Relaxed structures: Ti2Pt9Ge

In Ti2Pt9Ge, one Pt atom in 18 (site 1 of 4) was replaced by Ni, Cu or Au. All runs used one cell of 24 atoms, in which the atoms and the lattice relaxed.

Ti2Pt9Ge (P4/mmm), relaxed in r2SCAN+rVV10:
{"group": "P4/mmm", "cell": {"a": 3.906, "c": 11.774}, "sites": [["Ge", "1a", 0, 0, 0], ["Pt", "1c", 0.5, 0.5, 0], ["Pt", "2e", 0, 0.5, 0.5], ["Pt", "2h", 0.5, 0.5, 0.3347], ["Pt", "4i", 0, 0.5, 0.1715], ["Ti", "2g", 0, 0, 0.3332]]}

Ti2Pt9Ge (P4/mmm), relaxed in HSE06:
{"group": "P4/mmm", "cell": {"a": 3.907, "c": 11.781}, "sites": [["Ge", "1a", 0, 0, 0], ["Pt", "1c", 0.5, 0.5, 0], ["Pt", "2e", 0, 0.5, 0.5], ["Pt", "2h", 0.5, 0.5, 0.3347], ["Pt", "4i", 0, 0.5, 0.1715], ["Ti", "2g", 0, 0, 0.3333]]}

Ni substituting for Pt (site 1 of 4) in Ti2Pt9Ge (P4/mmm), 1 in 18, relaxed in r2SCAN:
{"group": "I4/mmm", "cell": {"a": 5.537, "c": 23.352}, "sites": [["Ge", "4c", 0, 0.5, 0], ["Ni", "2a", 0, 0, 0], ["Pt", "2b", 0, 0, 0.5], ["Pt", "4e", 0, 0, 0.1662], ["Pt", "4e", 0, 0, 0.3337], ["Pt", "8f", 0.25, 0.25, 0.25], ["Pt", "16m", 0.2482, 0.2482, 0.083], ["Ti", "8g", 0, 0.5, 0.1657]]}

Ni substituting for Pt (site 1 of 4) in Ti2Pt9Ge (P4/mmm), 1 in 18, relaxed in PBEsol:
{"group": "I4/mmm", "cell": {"a": 5.508, "c": 23.239}, "sites": [["Ge", "4c", 0, 0.5, 0], ["Ni", "2a", 0, 0, 0], ["Pt", "2b", 0, 0, 0.5], ["Pt", "4e", 0, 0, 0.1663], ["Pt", "4e", 0, 0, 0.3337], ["Pt", "8f", 0.25, 0.25, 0.25], ["Pt", "16m", 0.2483, 0.2483, 0.0831], ["Ti", "8g", 0, 0.5, 0.1657]]}

Ni substituting for Pt (site 1 of 4) in Ti2Pt9Ge (P4/mmm), 1 in 18, relaxed in r2SCAN+rVV10:
{"group": "I4/mmm", "cell": {"a": 5.518, "c": 23.265}, "sites": [["Ge", "4c", 0, 0.5, 0], ["Ni", "2a", 0, 0, 0], ["Pt", "2b", 0, 0, 0.5], ["Pt", "4e", 0, 0, 0.1662], ["Pt", "4e", 0, 0, 0.3337], ["Pt", "8f", 0.25, 0.25, 0.25], ["Pt", "16m", 0.2482, 0.2482, 0.0829], ["Ti", "8g", 0, 0.5, 0.1657]]}

Ni substituting for Pt (site 1 of 4) in Ti2Pt9Ge (P4/mmm), 1 in 18, relaxed in HSE06:
{"group": "I4/mmm", "cell": {"a": 5.519, "c": 23.29}, "sites": [["Ge", "4c", 0, 0.5, 0], ["Ni", "2a", 0, 0, 0], ["Pt", "2b", 0, 0, 0.5], ["Pt", "4e", 0, 0, 0.1661], ["Pt", "4e", 0, 0, 0.3336], ["Pt", "8f", 0.25, 0.25, 0.25], ["Pt", "16m", 0.2484, 0.2484, 0.0829], ["Ti", "8g", 0, 0.5, 0.1657]]}

Cu substituting for Pt (site 1 of 4) in Ti2Pt9Ge (P4/mmm), 1 in 18, relaxed in r2SCAN:
{"group": "I4/mmm", "cell": {"a": 5.551, "c": 23.336}, "sites": [["Cu", "2a", 0, 0, 0], ["Ge", "4c", 0, 0.5, 0], ["Pt", "2b", 0, 0, 0.5], ["Pt", "4e", 0, 0, 0.1659], ["Pt", "4e", 0, 0, 0.3331], ["Pt", "8f", 0.25, 0.25, 0.25], ["Pt", "16m", 0.2496, 0.2496, 0.083], ["Ti", "8g", 0, 0.5, 0.1658]]}

Cu substituting for Pt (site 1 of 4) in Ti2Pt9Ge (P4/mmm), 1 in 18, relaxed in PBEsol:
{"group": "I4/mmm", "cell": {"a": 5.521, "c": 23.225}, "sites": [["Cu", "2a", 0, 0, 0], ["Ge", "4c", 0, 0.5, 0], ["Pt", "2b", 0, 0, 0.5], ["Pt", "4e", 0, 0, 0.166], ["Pt", "4e", 0, 0, 0.3331], ["Pt", "8f", 0.25, 0.25, 0.25], ["Pt", "16m", 0.2496, 0.2496, 0.0832], ["Ti", "8g", 0, 0.5, 0.1659]]}

Cu substituting for Pt (site 1 of 4) in Ti2Pt9Ge (P4/mmm), 1 in 18, relaxed in r2SCAN+rVV10:
{"group": "I4/mmm", "cell": {"a": 5.531, "c": 23.253}, "sites": [["Cu", "2a", 0, 0, 0], ["Ge", "4c", 0, 0.5, 0], ["Pt", "2b", 0, 0, 0.5], ["Pt", "4e", 0, 0, 0.1659], ["Pt", "4e", 0, 0, 0.3332], ["Pt", "8f", 0.25, 0.25, 0.25], ["Pt", "16m", 0.2495, 0.2495, 0.0829], ["Ti", "8g", 0, 0.5, 0.1658]]}

Cu substituting for Pt (site 1 of 4) in Ti2Pt9Ge (P4/mmm), 1 in 18, relaxed in HSE06:
{"group": "I4/mmm", "cell": {"a": 5.539, "c": 23.239}, "sites": [["Cu", "2a", 0, 0, 0], ["Ge", "4c", 0, 0.5, 0], ["Pt", "2b", 0, 0, 0.5], ["Pt", "4e", 0, 0, 0.1658], ["Pt", "4e", 0, 0, 0.333], ["Pt", "8f", 0.25, 0.25, 0.25], ["Pt", "16m", 0.25, 0.25, 0.083], ["Ti", "8g", 0, 0.5, 0.1659]]}

Au substituting for Pt (site 1 of 4) in Ti2Pt9Ge (P4/mmm), 1 in 18, relaxed in r2SCAN:
{"group": "I4/mmm", "cell": {"a": 5.566, "c": 23.614}, "sites": [["Au", "2a", 0, 0, 0], ["Ge", "4c", 0, 0.5, 0], ["Pt", "2b", 0, 0, 0.5], ["Pt", "4e", 0, 0, 0.167], ["Pt", "4e", 0, 0, 0.3318], ["Pt", "8f", 0.25, 0.25, 0.25], ["Pt", "16m", 0.248, 0.248, 0.4138], ["Ti", "8g", 0, 0.5, 0.1669]]}

Au substituting for Pt (site 1 of 4) in Ti2Pt9Ge (P4/mmm), 1 in 18, relaxed in PBEsol:
{"group": "I4/mmm", "cell": {"a": 5.536, "c": 23.487}, "sites": [["Au", "2a", 0, 0, 0], ["Ge", "4c", 0, 0.5, 0], ["Pt", "2b", 0, 0, 0.5], ["Pt", "4e", 0, 0, 0.167], ["Pt", "4e", 0, 0, 0.3319], ["Pt", "8f", 0.25, 0.25, 0.25], ["Pt", "16m", 0.2482, 0.2482, 0.4138], ["Ti", "8g", 0, 0.5, 0.1669]]}

Au substituting for Pt (site 1 of 4) in Ti2Pt9Ge (P4/mmm), 1 in 18, relaxed in r2SCAN+rVV10:
{"group": "I4/mmm", "cell": {"a": 5.546, "c": 23.525}, "sites": [["Au", "2a", 0, 0, 0], ["Ge", "4c", 0, 0.5, 0], ["Pt", "2b", 0, 0, 0.5], ["Pt", "4e", 0, 0, 0.167], ["Pt", "4e", 0, 0, 0.3319], ["Pt", "8f", 0.25, 0.25, 0.25], ["Pt", "16m", 0.2481, 0.2481, 0.414], ["Ti", "8g", 0, 0.5, 0.1669]]}

Au substituting for Pt (site 1 of 4) in Ti2Pt9Ge (P4/mmm), 1 in 18, relaxed in HSE06:
{"group": "I4/mmm", "cell": {"a": 5.556, "c": 23.483}, "sites": [["Au", "2a", 0, 0, 0], ["Ge", "4c", 0, 0.5, 0], ["Pt", "2b", 0, 0, 0.5], ["Pt", "4e", 0, 0, 0.1669], ["Pt", "4e", 0, 0, 0.332], ["Pt", "8f", 0.25, 0.25, 0.25], ["Pt", "16m", 0.248, 0.248, 0.4141], ["Ti", "8g", 0, 0.5, 0.1669]]}
